Relaxed structures from a DFT study of the etch step (*O)3SiCl + HF(g) + H2O(g) → (*O)3SiF + HCl(g) + H2O(g) (HF replacing Cl, with H2O as the proton's relay) on α-cristobalite SiO2(101) with 4.9 single silanols per nm²

They can include metastable forms, forms that only their symmetry keeps from distorting, and reference structures, such as a clean host or a free molecule. Many lattices were held, and may come from another functional. Learned potentials proposed many of the starting structures, and made any amorphous part.

A slab (1 Cl, 1 F, 18 H, 64 O and 32 Si atoms), relaxed in r2SCAN+rVV10 with the first 40 atoms held:
116
Lattice="12.8567 0 0 -2.0524 12.6918 0 0 0 25" pbc="T T F"
H 7.08 2.814 6
H 3.353 5.987 6
H -0.375 9.16 6
H 8.755 12.333 6
H 1.73 0.184 6.474
H 10.859 3.357 6.474
H 7.132 6.53 6.474
H 3.405 9.703 6.474
O 5.86 1.102 7.332
O 2.133 4.275 7.332
O 11.262 7.448 7.332
O 7.535 10.621 7.332
Si 6.589 2.542 7.355
Si 2.862 5.715 7.355
Si -0.866 8.888 7.355
Si 8.264 12.061 7.355
Si 2.254 0.295 7.843
O 9.267 0.518 7.774
Si 11.383 3.467 7.843
O 5.539 3.691 7.774
Si 7.656 6.64 7.843
O 1.812 6.864 7.774
Si 3.929 9.813 7.843
O 10.941 10.037 7.774
O 0 2.816 7.898
O 9.129 5.989 7.898
O 5.402 9.162 7.898
O 1.675 12.335 7.898
Si 5.232 0.017 8.345
O 2.383 1.84 8.29
Si 1.505 3.19 8.345
O 11.512 5.013 8.29
Si 10.634 6.363 8.345
O 7.785 8.186 8.29
Si 6.907 9.536 8.345
O 4.058 11.358 8.29
O 7.806 2.577 8.414
O 4.078 5.75 8.414
O 0.351 8.923 8.414
O 9.481 12.096 8.414
Si 9.109 1.722 8.848
O 10.409 2.679 8.865
Si 5.377 4.889 8.852
O 6.678 5.849 8.866
Si 1.651 8.067 8.861
O 2.957 9.018 8.865
Si 10.776 11.237 8.852
O -0.773 12.188 8.867
O 5.272 0.642 9.83
O 1.536 3.833 9.823
O 10.663 7.011 9.82
O 6.897 10.171 9.831
O 8.936 1.15 10.349
O 5.185 4.283 10.338
O 10.526 10.667 10.341
O 1.465 7.532 10.378
O 0.108 2.137 11.225
O 9.161 5.36 11.201
O 1.767 11.659 11.239
Si 4.594 0.387 11.269
Si 0.871 3.567 11.264
Si 9.974 6.761 11.251
O 5.468 8.54 11.317
Si 6.262 9.954 11.295
O 3.569 1.597 11.577
O -0.164 4.762 11.596
O 8.965 7.975 11.585
O 5.261 11.172 11.652
Si 9.427 1.396 11.873
Si 5.655 4.492 11.875
Si 1.905 7.716 11.931
Si 11.054 10.845 11.862
O -0.333 10.204 11.991
O 10.884 0.767 12.141
O 7.135 3.903 12.13
O 9.548 2.966 12.229
O 5.757 6.068 12.214
O 3.383 7.102 12.172
O -1.667 12.404 12.265
O 5.75 0.432 12.406
Si 12.441 1.109 12.374
O 2.03 3.588 12.393
Si 8.676 4.318 12.352
O 11.125 6.746 12.387
Si 4.938 7.442 12.384
O 2.009 9.265 12.384
O 7.445 9.976 12.393
Si 1.174 10.656 12.376
Si 3.342 2.702 12.742
Si -0.41 5.882 12.743
Si 8.746 9.084 12.747
O 8.353 0.653 12.826
O 4.612 3.706 12.831
O 0.854 6.885 12.839
O 10.033 10.058 12.845
Si 5.054 12.328 12.767
O -0.173 1.805 13.829
O 8.901 5.017 13.809
O 1.282 11.478 13.762
O 5.166 8.015 13.903
O 3.005 1.943 14.141
O 8.364 8.343 14.147
H 3.294 1.021 14.215
H 0.735 1.753 14.167
H 9.807 4.969 14.151
O -0.772 5.147 14.151
H 6.075 8.234 14.162
H -0.411 4.264 14.295
H 8.706 7.451 14.285
H 1.42 10.987 14.606
Cl 4.845 11.494 14.603
H 3.826 8.164 14.982
O 2.991 8.109 15.497
H 2.26 9.337 15.77
F 1.717 10.144 15.95
H 3.185 7.585 16.279

A slab (1 Cl, 1 F, 18 H, 64 O and 32 Si atoms), relaxed in r2SCAN+rVV10 with the first 40 atoms held:
116
Lattice="12.8567 0 0 -2.0524 12.6918 0 0 0 25" pbc="T T F"
H 7.08 2.814 6
H 3.353 5.987 6
H -0.375 9.16 6
H 8.755 12.333 6
H 1.73 0.184 6.474
H 10.859 3.357 6.474
H 7.132 6.53 6.474
H 3.405 9.703 6.474
O 5.86 1.102 7.332
O 2.133 4.275 7.332
O 11.262 7.448 7.332
O 7.535 10.621 7.332
Si 6.589 2.542 7.355
Si 2.862 5.715 7.355
Si -0.866 8.888 7.355
Si 8.264 12.061 7.355
Si 2.254 0.295 7.843
O 9.267 0.518 7.774
Si 11.383 3.467 7.843
O 5.539 3.691 7.774
Si 7.656 6.64 7.843
O 1.812 6.864 7.774
Si 3.929 9.813 7.843
O 10.941 10.037 7.774
O 0 2.816 7.898
O 9.129 5.989 7.898
O 5.402 9.162 7.898
O 1.675 12.335 7.898
Si 5.232 0.017 8.345
O 2.383 1.84 8.29
Si 1.505 3.19 8.345
O 11.512 5.013 8.29
Si 10.634 6.363 8.345
O 7.785 8.186 8.29
Si 6.907 9.536 8.345
O 4.058 11.358 8.29
O 7.806 2.577 8.414
O 4.078 5.75 8.414
O 0.351 8.923 8.414
O 9.481 12.096 8.414
Si 5.383 4.897 8.846
Si 1.646 8.065 8.848
Si 9.106 1.72 8.859
O 10.411 2.674 8.86
O 6.681 5.853 8.864
O 2.952 9.017 8.87
Si 10.776 11.24 8.855
O -0.77 12.187 8.868
O 5.22 0.606 9.847
O 1.536 3.807 9.837
O 10.683 7.021 9.813
O 6.982 10.126 9.837
O 1.414 7.48 10.338
O 8.899 1.187 10.358
O 5.205 4.353 10.357
O 10.545 10.696 10.36
O 0.053 2.128 11.229
O 9.183 5.367 11.187
Si 9.987 6.77 11.238
Si 4.606 0.5 11.333
Si 0.836 3.545 11.262
O 5.318 8.759 11.342
Si 6.3 10.068 11.294
O 5.6 11.478 11.53
O 1.695 11.813 11.48
O 3.611 1.76 11.568
O -0.195 4.752 11.57
O 8.977 7.978 11.566
Si 9.319 1.403 11.909
Si 5.667 4.667 11.876
Si 1.864 7.672 11.875
Si 11.013 10.878 11.898
O 10.795 0.765 12.139
O 3.355 7.099 12.104
O -0.362 10.272 12.083
O 9.507 2.986 12.242
O 7.116 4.049 12.199
O 5.783 6.261 12.165
Si 4.868 7.58 12.345
O 1.956 9.228 12.291
O -1.74 12.434 12.34
O 5.773 0.61 12.432
Si 12.335 1.128 12.38
O 1.96 3.569 12.434
Si 8.687 4.361 12.367
O 11.136 6.76 12.38
Si 1.169 10.624 12.431
O 7.411 9.884 12.459
Si 3.381 2.856 12.734
Si -0.425 5.859 12.729
O 4.568 3.952 12.832
O 0.855 6.848 12.834
Si 8.746 9.039 12.769
Si 4.968 12.296 12.831
O 8.243 0.755 12.889
O 9.999 10.062 12.856
F 3.949 10.97 13.084
O 12.538 1.877 13.825
O 8.958 5.091 13.807
O 4.977 8.121 13.909
O 1.345 11.007 14.031
H 9.868 5.024 14.137
O -0.777 5.109 14.133
H 0.546 1.769 14.238
O 3.225 2.094 14.176
H -0.521 4.178 14.202
H 8.715 7.318 14.202
H 5.883 8.275 14.219
O 8.464 8.252 14.164
H 1.288 11.942 14.26
H 3.915 9.15 14.679
H 3.953 2.211 14.792
H 2.639 10.179 14.755
Cl 5.238 12.127 15.049
O 3.431 9.818 15.265
H 4.073 10.624 15.28

A slab (1 Cl, 1 F, 18 H, 64 O and 32 Si atoms), relaxed in r2SCAN+rVV10 with the first 40 atoms held:
116
Lattice="12.8567 0 0 -2.0524 12.6918 0 0 0 25" pbc="T T F"
H 7.08 2.814 6
H 3.353 5.987 6
H -0.375 9.16 6
H 8.755 12.333 6
H 1.73 0.184 6.474
H 10.859 3.357 6.474
H 7.132 6.53 6.474
H 3.405 9.703 6.474
O 5.86 1.102 7.332
O 2.133 4.275 7.332
O 11.262 7.448 7.332
O 7.535 10.621 7.332
Si 6.589 2.542 7.355
Si 2.862 5.715 7.355
Si -0.866 8.888 7.355
Si 8.264 12.061 7.355
Si 2.254 0.295 7.843
O 9.267 0.518 7.774
Si 11.383 3.467 7.843
O 5.539 3.691 7.774
Si 7.656 6.64 7.843
O 1.812 6.864 7.774
Si 3.929 9.813 7.843
O 10.941 10.037 7.774
O 0 2.816 7.898
O 9.129 5.989 7.898
O 5.402 9.162 7.898
O 1.675 12.335 7.898
Si 5.232 0.017 8.345
O 2.383 1.84 8.29
Si 1.505 3.19 8.345
O 11.512 5.013 8.29
Si 10.634 6.363 8.345
O 7.785 8.186 8.29
Si 6.907 9.536 8.345
O 4.058 11.358 8.29
O 7.806 2.577 8.414
O 4.078 5.75 8.414
O 0.351 8.923 8.414
O 9.481 12.096 8.414
Si 9.112 1.722 8.849
Si 1.648 8.063 8.848
Si 10.774 11.237 8.849
O 10.41 2.68 8.864
Si 5.379 4.894 8.86
O 6.682 5.849 8.864
O 2.951 9.022 8.869
O -0.77 12.183 8.869
O 1.542 3.849 9.813
O 10.674 7.026 9.812
O 6.94 10.169 9.826
O 5.22 0.589 9.861
O 1.441 7.46 10.333
O 10.505 10.669 10.335
O 8.959 1.156 10.355
O 5.202 4.351 10.374
O 0.216 2.104 11.234
O 9.219 5.345 11.189
Si 10.004 6.759 11.249
Si 0.911 3.567 11.266
O 5.463 8.543 11.268
Si 6.285 9.94 11.275
Si 4.626 0.419 11.355
O 1.748 11.721 11.479
O -0.168 4.722 11.61
O 8.979 7.954 11.596
O 5.297 11.177 11.593
O 3.657 1.66 11.69
Si 11.051 10.816 11.85
Si 9.492 1.396 11.869
Si 5.701 4.567 11.906
Si 1.928 7.639 11.863
O -0.344 10.132 11.921
O 10.96 0.781 12.107
O 7.174 3.947 12.122
O 3.411 7.043 12.077
O 9.579 2.962 12.242
O 5.82 6.138 12.293
O 2.046 9.203 12.259
O -1.614 12.364 12.275
O 5.841 0.431 12.428
Si 12.52 1.088 12.38
O 2.082 3.656 12.372
Si 8.722 4.325 12.353
O 11.168 6.754 12.372
Si 4.93 7.481 12.374
O 7.444 9.942 12.398
Si 1.141 10.538 12.393
Si -0.39 5.863 12.742
Si 5.147 12.318 12.726
O 8.453 0.618 12.83
Si 3.389 2.807 12.815
O 0.899 6.842 12.822
Si 8.751 9.059 12.76
O 10.032 10.046 12.842
O 4.666 3.8 12.879
O -0.104 1.774 13.835
O 8.952 5.037 13.802
O 5.019 8.187 13.854
O 1.154 10.874 13.984
F 5.053 11.561 14.113
H 0.803 1.76 14.18
O 2.971 2.168 14.237
H 9.85 4.971 14.162
O -0.764 5.171 14.166
H 5.913 8.264 14.219
O 8.395 8.328 14.166
H 8.711 7.425 14.295
H -0.352 4.326 14.38
H 1.434 11.729 14.407
H 3.581 1.585 14.738
H 3.875 9.657 14.827
H 2.3 10.028 14.772
O 3.122 9.987 15.363
H 3.195 11.038 15.578
Cl 4.673 0.049 15.736

A slab (1 Cl, 1 F, 18 H, 64 O and 32 Si atoms), relaxed in r2SCAN+rVV10 with the first 40 atoms held:
116
Lattice="12.8567 0 0 -2.0524 12.6918 0 0 0 25" pbc="T T F"
H 7.08 2.814 6
H 3.353 5.987 6
H -0.375 9.16 6
H 8.755 12.333 6
H 1.73 0.184 6.474
H 10.859 3.357 6.474
H 7.132 6.53 6.474
H 3.405 9.703 6.474
O 5.86 1.102 7.332
O 2.133 4.275 7.332
O 11.262 7.448 7.332
O 7.535 10.621 7.332
Si 6.589 2.542 7.355
Si 2.862 5.715 7.355
Si -0.866 8.888 7.355
Si 8.264 12.061 7.355
Si 2.254 0.295 7.843
O 9.267 0.518 7.774
Si 11.383 3.467 7.843
O 5.539 3.691 7.774
Si 7.656 6.64 7.843
O 1.812 6.864 7.774
Si 3.929 9.813 7.843
O 10.941 10.037 7.774
O 0 2.816 7.898
O 9.129 5.989 7.898
O 5.402 9.162 7.898
O 1.675 12.335 7.898
Si 5.232 0.017 8.345
O 2.383 1.84 8.29
Si 1.505 3.19 8.345
O 11.512 5.013 8.29
Si 10.634 6.363 8.345
O 7.785 8.186 8.29
Si 6.907 9.536 8.345
O 4.058 11.358 8.29
O 7.806 2.577 8.414
O 4.078 5.75 8.414
O 0.351 8.923 8.414
O 9.481 12.096 8.414
Si 10.778 11.234 8.848
Si 9.11 1.722 8.851
O 10.409 2.68 8.865
Si 5.378 4.891 8.854
O 6.68 5.847 8.866
Si 1.65 8.065 8.853
O 2.954 9.021 8.866
O -0.776 12.193 8.867
O 5.268 0.648 9.83
O 1.493 3.84 9.825
O 10.66 7.029 9.806
O 6.909 10.173 9.831
O 5.188 4.297 10.345
O 10.561 10.622 10.325
O 8.963 1.159 10.36
O 1.458 7.494 10.353
O 1.759 11.683 11.249
Si 4.599 0.403 11.274
O 0.102 2.196 11.314
Si 0.875 3.621 11.298
O 9.222 5.385 11.257
Si 10.002 6.803 11.252
O 5.528 8.521 11.329
Si 6.295 9.943 11.304
O 3.588 1.615 11.606
O 8.975 8.002 11.579
O -0.14 4.817 11.683
O 5.277 11.157 11.656
Si 11.091 10.828 11.84
Si 9.448 1.397 11.889
Si 5.705 4.499 11.87
Si 1.984 7.694 11.875
O -0.293 10.195 12.019
O 7.183 3.88 12.069
O 3.446 7.051 12.067
O 10.904 0.759 12.178
O 5.829 6.064 12.237
O -1.62 12.404 12.161
O 9.573 2.96 12.269
O 11.191 6.863 12.343
O 2.113 9.26 12.259
Si 1.23 10.608 12.347
O 5.759 0.42 12.409
Si 12.469 1.079 12.382
O 2.081 3.648 12.373
Si 8.709 4.325 12.372
Si 4.979 7.429 12.404
O 7.481 10.003 12.4
Si 3.373 2.754 12.742
O 8.368 0.642 12.829
O 4.676 3.705 12.839
Si -0.366 6 12.772
Si 8.777 9.102 12.756
O 10.065 10.081 12.84
Si 5.07 12.32 12.758
O 0.944 6.935 12.855
O 8.96 5.061 13.799
O 1.354 11.286 13.824
O -0.09 1.611 13.9
O 5.082 8.005 13.91
H 0.852 1.684 14.134
O 2.969 2.04 14.153
O 8.449 8.357 14.161
O -0.721 5.402 14.251
H 8.723 7.436 14.254
H 5.957 8.206 14.264
H 3.432 1.23 14.394
H 11.174 5.414 14.375
H 2.102 11.003 14.363
H 8.973 4.503 14.619
Cl 4.828 11.492 14.601
H 11.931 2.46 15.24
H 12.136 3.945 15.525
O 11.702 3.154 15.89
H 10.311 3.397 15.925
F 9.328 3.631 15.91

A slab (1 Cl, 1 F, 18 H, 64 O and 32 Si atoms), relaxed in r2SCAN+rVV10 with the first 40 atoms held:
116
Lattice="12.8567 0 0 -2.0524 12.6918 0 0 0 25" pbc="T T F"
H 7.08 2.814 6
H 3.353 5.987 6
H -0.375 9.16 6
H 8.755 12.333 6
H 1.73 0.184 6.474
H 10.859 3.357 6.474
H 7.132 6.53 6.474
H 3.405 9.703 6.474
O 5.86 1.102 7.332
O 2.133 4.275 7.332
O 11.262 7.448 7.332
O 7.535 10.621 7.332
Si 6.589 2.542 7.355
Si 2.862 5.715 7.355
Si -0.866 8.888 7.355
Si 8.264 12.061 7.355
Si 2.254 0.295 7.843
O 9.267 0.518 7.774
Si 11.383 3.467 7.843
O 5.539 3.691 7.774
Si 7.656 6.64 7.843
O 1.812 6.864 7.774
Si 3.929 9.813 7.843
O 10.941 10.037 7.774
O 0 2.816 7.898
O 9.129 5.989 7.898
O 5.402 9.162 7.898
O 1.675 12.335 7.898
Si 5.232 0.017 8.345
O 2.383 1.84 8.29
Si 1.505 3.19 8.345
O 11.512 5.013 8.29
Si 10.634 6.363 8.345
O 7.785 8.186 8.29
Si 6.907 9.536 8.345
O 4.058 11.358 8.29
O 7.806 2.577 8.414
O 4.078 5.75 8.414
O 0.351 8.923 8.414
O 9.481 12.096 8.414
Si 9.111 1.723 8.846
O 10.409 2.68 8.866
Si 5.378 4.891 8.851
O 6.68 5.847 8.867
Si 1.649 8.064 8.859
O 2.954 9.02 8.864
Si 10.778 11.236 8.854
O -0.773 12.19 8.866
O 5.232 0.637 9.842
O 1.524 3.865 9.802
O 10.668 7.023 9.814
O 6.926 10.158 9.832
O 5.202 4.286 10.345
O 10.546 10.67 10.347
O 8.947 1.156 10.353
O 1.453 7.498 10.358
O 0.147 2.166 11.239
O 9.155 5.405 11.205
Si 9.982 6.801 11.249
Si 4.594 0.414 11.309
Si 0.876 3.613 11.25
O 5.446 8.578 11.337
Si 6.282 9.96 11.293
O 1.78 11.685 11.348
O -0.18 4.784 11.591
O 8.981 8.019 11.58
O 5.323 11.235 11.585
O 3.598 1.634 11.669
Si 9.459 1.431 11.864
Si 5.684 4.541 11.869
Si 1.926 7.694 11.9
Si 11.069 10.862 11.87
O -0.327 10.207 12.022
O 10.911 0.805 12.148
O 3.396 7.066 12.118
O 9.571 3.003 12.204
O 7.156 3.929 12.167
O 5.79 6.111 12.19
O -1.645 12.426 12.248
O 2.075 3.698 12.329
O 2.042 9.251 12.305
O 5.788 0.446 12.416
Si 12.477 1.134 12.384
Si 8.704 4.357 12.354
O 11.132 6.779 12.385
Si 4.929 7.467 12.411
O 7.45 9.993 12.405
Si 1.182 10.616 12.425
Si -0.407 5.909 12.74
Si 5.104 12.342 12.732
O 8.364 0.727 12.843
Si 3.339 2.798 12.774
O 0.871 6.891 12.834
Si 8.759 9.111 12.761
O 4.68 3.73 12.865
O 10.033 10.101 12.853
O -0.134 1.821 13.837
O 8.941 5.02 13.822
O 5.089 8.004 13.924
O 1.167 11.234 13.912
H 9.855 4.997 14.149
O -0.784 5.182 14.15
H 0.779 1.797 14.169
O 2.89 2.202 14.204
H 6.107 2.846 14.191
H 5.976 8.213 14.244
O 8.413 8.368 14.162
H -0.38 4.326 14.337
H 8.748 7.474 14.3
H 1.929 11.652 14.332
H 7.294 1.913 14.502
Cl 4.958 11.441 14.54
H 3.466 1.577 14.69
O 6.467 2.253 14.87
H 5.454 1.234 15.189
F 4.667 0.65 15.357

A slab (1 Cl, 1 F, 18 H, 64 O and 32 Si atoms), relaxed in r2SCAN+rVV10 with the first 40 atoms held:
116
Lattice="12.8567 0 0 -2.0524 12.6918 0 0 0 25" pbc="T T F"
H 7.08 2.814 6
H 3.353 5.987 6
H -0.375 9.16 6
H 8.755 12.333 6
H 1.73 0.184 6.474
H 10.859 3.357 6.474
H 7.132 6.53 6.474
H 3.405 9.703 6.474
O 5.86 1.102 7.332
O 2.133 4.275 7.332
O 11.262 7.448 7.332
O 7.535 10.621 7.332
Si 6.589 2.542 7.355
Si 2.862 5.715 7.355
Si -0.866 8.888 7.355
Si 8.264 12.061 7.355
Si 2.254 0.295 7.843
O 9.267 0.518 7.774
Si 11.383 3.467 7.843
O 5.539 3.691 7.774
Si 7.656 6.64 7.843
O 1.812 6.864 7.774
Si 3.929 9.813 7.843
O 10.941 10.037 7.774
O 0 2.816 7.898
O 9.129 5.989 7.898
O 5.402 9.162 7.898
O 1.675 12.335 7.898
Si 5.232 0.017 8.345
O 2.383 1.84 8.29
Si 1.505 3.19 8.345
O 11.512 5.013 8.29
Si 10.634 6.363 8.345
O 7.785 8.186 8.29
Si 6.907 9.536 8.345
O 4.058 11.358 8.29
O 7.806 2.577 8.414
O 4.078 5.75 8.414
O 0.351 8.923 8.414
O 9.481 12.096 8.414
Si 9.109 1.719 8.844
Si 5.379 4.892 8.848
Si 10.779 11.237 8.848
O 10.405 2.68 8.867
O 6.681 5.848 8.864
Si 1.651 8.064 8.855
O 2.953 9.022 8.865
O -0.773 12.191 8.866
O 5.232 0.651 9.833
O 1.529 3.849 9.815
O 10.653 7.008 9.825
O 6.919 10.176 9.827
O 8.946 1.114 10.337
O 5.204 4.288 10.334
O 10.559 10.653 10.336
O 1.465 7.484 10.351
O 0.091 2.196 11.242
Si 4.601 0.456 11.307
Si 0.874 3.614 11.266
O 9.187 5.43 11.313
Si 10.006 6.826 11.286
O 5.475 8.587 11.336
Si 6.289 9.978 11.296
O 1.802 11.717 11.361
O -0.151 4.82 11.599
O 9.018 8.054 11.618
O 5.315 11.234 11.621
O 3.604 1.674 11.655
Si 9.48 1.388 11.838
Si -1.742 10.874 11.841
Si 5.701 4.542 11.854
Si 1.975 7.692 11.879
O -0.287 10.207 11.995
O 10.925 0.747 12.125
O 9.597 2.966 12.138
O 7.164 3.891 12.102
O 3.442 7.055 12.089
O 5.858 6.117 12.157
O 2.103 9.258 12.248
O -1.585 12.444 12.179
O 5.812 0.508 12.393
Si 12.484 1.116 12.363
O 2.034 3.64 12.385
Si 8.702 4.294 12.351
O 11.177 6.825 12.402
Si 4.976 7.454 12.394
O 7.469 10.021 12.397
Si 1.224 10.607 12.399
Si -0.364 5.946 12.747
Si 5.091 12.37 12.741
Si 3.371 2.819 12.795
O 4.649 3.816 12.838
O 0.924 6.916 12.84
Si 8.793 9.177 12.77
O 8.401 0.701 12.852
O 10.079 10.15 12.853
O -0.143 1.742 13.844
O 8.875 4.78 13.904
O 5.121 7.983 13.914
O 1.219 11.169 13.913
H 0.749 1.669 14.214
O 3.056 2.193 14.244
H 9.792 4.875 14.206
O -0.746 5.243 14.168
O 8.441 8.501 14.204
H 6.007 8.151 14.256
H -0.228 4.481 14.447
H 2.049 11.364 14.358
H 8.008 1.851 14.499
H 9.104 7.965 14.645
Cl 4.85 11.524 14.569
H 3.827 1.986 14.812
H 7.848 3.328 14.921
O 7.604 2.421 15.17
H 6.177 2.046 15.422
F 5.276 1.706 15.613

A slab (1 Cl, 1 F, 18 H, 64 O and 32 Si atoms), relaxed in r2SCAN+rVV10 with the first 40 atoms held:
116
Lattice="12.8567 0 0 -2.0524 12.6918 0 0 0 25" pbc="T T F"
H 7.08 2.814 6
H 3.353 5.987 6
H -0.375 9.16 6
H 8.755 12.333 6
H 1.73 0.184 6.474
H 10.859 3.357 6.474
H 7.132 6.53 6.474
H 3.405 9.703 6.474
O 5.86 1.102 7.332
O 2.133 4.275 7.332
O 11.262 7.448 7.332
O 7.535 10.621 7.332
Si 6.589 2.542 7.355
Si 2.862 5.715 7.355
Si -0.866 8.888 7.355
Si 8.264 12.061 7.355
Si 2.254 0.295 7.843
O 9.267 0.518 7.774
Si 11.383 3.467 7.843
O 5.539 3.691 7.774
Si 7.656 6.64 7.843
O 1.812 6.864 7.774
Si 3.929 9.813 7.843
O 10.941 10.037 7.774
O 0 2.816 7.898
O 9.129 5.989 7.898
O 5.402 9.162 7.898
O 1.675 12.335 7.898
Si 5.232 0.017 8.345
O 2.383 1.84 8.29
Si 1.505 3.19 8.345
O 11.512 5.013 8.29
Si 10.634 6.363 8.345
O 7.785 8.186 8.29
Si 6.907 9.536 8.345
O 4.058 11.358 8.29
O 7.806 2.577 8.414
O 4.078 5.75 8.414
O 0.351 8.923 8.414
O 9.481 12.096 8.414
Si 9.109 1.722 8.848
O 10.409 2.678 8.865
Si 5.377 4.889 8.852
O 6.678 5.849 8.867
Si 1.651 8.067 8.861
O 2.957 9.018 8.866
Si 10.776 11.237 8.852
O -0.773 12.188 8.867
O 5.27 0.64 9.831
O 1.538 3.835 9.822
O 10.665 7.009 9.821
O 6.9 10.17 9.831
O 8.935 1.152 10.349
O 5.185 4.283 10.338
O 10.53 10.67 10.344
O 1.461 7.528 10.375
O 0.114 2.134 11.219
O 9.158 5.363 11.202
Si 4.597 0.39 11.273
Si 0.873 3.566 11.262
Si 9.976 6.761 11.253
O 5.469 8.547 11.325
Si 6.267 9.958 11.296
O 1.764 11.666 11.251
O 3.576 1.604 11.583
O -0.167 4.756 11.595
O 8.97 7.977 11.587
O 5.267 11.179 11.648
Si 9.428 1.399 11.871
Si 5.658 4.496 11.872
Si 1.907 7.713 11.926
Si 11.057 10.847 11.866
O -0.33 10.206 11.999
O 10.887 0.769 12.134
O 7.135 3.901 12.129
O 9.551 2.969 12.228
O 5.767 6.073 12.206
O 3.385 7.093 12.155
O -1.665 12.406 12.271
O 5.755 0.435 12.408
Si 12.443 1.111 12.371
O 2.03 3.591 12.393
Si 8.676 4.319 12.351
O 11.125 6.74 12.391
Si 4.936 7.441 12.38
O 2.016 9.264 12.368
O 7.451 9.98 12.393
Si 1.178 10.652 12.382
Si 3.345 2.711 12.745
Si -0.406 5.879 12.742
Si 8.749 9.086 12.75
O 8.358 0.658 12.828
O 4.611 3.721 12.835
O 0.856 6.883 12.835
O 10.035 10.06 12.848
Si 5.059 12.331 12.768
O -0.176 1.817 13.823
O 8.897 5.016 13.81
O 1.29 11.461 13.776
O 5.14 7.997 13.908
O 3.008 1.96 14.148
H 3.311 1.044 14.236
H 0.728 1.759 14.167
H 9.801 4.971 14.155
O -0.746 5.143 14.156
H 6.04 8.227 14.187
O 8.368 8.346 14.15
H -0.43 4.237 14.266
H 8.702 7.451 14.284
H 1.436 10.974 14.619
Cl 4.855 11.49 14.599
H 3.726 8.079 14.902
O 2.819 8.043 15.279
H 2.211 9.291 15.731
H 2.789 7.291 15.877
F 1.758 10.133 15.976

A slab (1 F, 15 H, 63 O and 32 Si atoms), relaxed in r2SCAN+rVV10 with the first 40 atoms held:
111
Lattice="12.8567 0 0 -2.0524 12.6918 0 0 0 25" pbc="T T F"
H 7.08 2.814 6
H 3.353 5.987 6
H -0.375 9.16 6
H 8.755 12.333 6
H 1.73 0.184 6.474
H 10.859 3.357 6.474
H 7.132 6.53 6.474
H 3.405 9.703 6.474
O 5.86 1.102 7.332
O 2.133 4.275 7.332
O 11.262 7.448 7.332
O 7.535 10.621 7.332
Si 6.589 2.542 7.355
Si 2.862 5.715 7.355
Si -0.866 8.888 7.355
Si 8.264 12.061 7.355
Si 2.254 0.295 7.843
O 9.267 0.518 7.774
Si 11.383 3.467 7.843
O 5.539 3.691 7.774
Si 7.656 6.64 7.843
O 1.812 6.864 7.774
Si 3.929 9.813 7.843
O 10.941 10.037 7.774
O 0 2.816 7.898
O 9.129 5.989 7.898
O 5.402 9.162 7.898
O 1.675 12.335 7.898
Si 5.232 0.017 8.345
O 2.383 1.84 8.29
Si 1.505 3.19 8.345
O 11.512 5.013 8.29
Si 10.634 6.363 8.345
O 7.785 8.186 8.29
Si 6.907 9.536 8.345
O 4.058 11.358 8.29
O 7.806 2.577 8.414
O 4.078 5.75 8.414
O 0.351 8.923 8.414
O 9.481 12.096 8.414
Si 9.109 1.722 8.849
O 10.41 2.678 8.865
Si 5.378 4.891 8.854
O 6.68 5.849 8.865
Si 1.649 8.065 8.855
O 2.953 9.02 8.868
Si 10.777 11.237 8.85
O -0.772 12.188 8.867
O 5.259 0.631 9.838
O 1.541 3.836 9.821
O 10.673 7.016 9.817
O 6.903 10.163 9.835
O 5.193 4.3 10.347
O 10.539 10.666 10.341
O 8.941 1.154 10.352
O 1.438 7.5 10.354
O 0.139 2.124 11.223
O 9.191 5.351 11.195
Si 9.99 6.759 11.25
Si 4.605 0.394 11.29
Si 0.881 3.564 11.262
O 5.471 8.526 11.314
Si 6.273 9.931 11.303
O 1.764 11.671 11.292
O 3.585 1.603 11.613
O -0.168 4.744 11.6
O 8.977 7.965 11.588
O 5.276 11.156 11.662
Si 9.444 1.395 11.873
Si 5.678 4.517 11.88
Si 1.925 7.665 11.891
Si 11.06 10.837 11.863
O -0.327 10.186 12.002
O 10.905 0.765 12.129
O 7.155 3.908 12.12
O 3.397 7.045 12.086
O 9.565 2.962 12.239
O 5.788 6.083 12.244
Si 8.695 4.319 12.349
O 2.031 9.222 12.326
O -1.645 12.395 12.269
O 5.767 0.426 12.417
Si 12.461 1.101 12.371
O 2.042 3.605 12.389
O 11.148 6.749 12.381
Si 4.929 7.444 12.403
O 7.456 9.953 12.403
Si 1.191 10.599 12.362
Si -0.398 5.874 12.741
O 8.379 0.645 12.828
Si 3.359 2.738 12.75
O 4.637 3.723 12.835
O 0.88 6.861 12.833
Si 8.761 9.066 12.76
O 10.04 10.057 12.845
Si 5.079 12.325 12.756
O -0.156 1.798 13.826
O 8.916 5.028 13.802
O 1.332 11.335 13.811
O 5.036 8.039 13.902
H 0.755 1.767 14.156
O 2.999 2.023 14.17
H 9.818 4.979 14.153
O -0.759 5.153 14.157
H 8.683 7.394 14.247
O 8.447 8.327 14.17
F 4.918 11.689 14.188
H -0.4 4.27 14.309
H 5.911 8.245 14.253
H 3.432 1.182 14.359
H 1.403 10.777 14.59
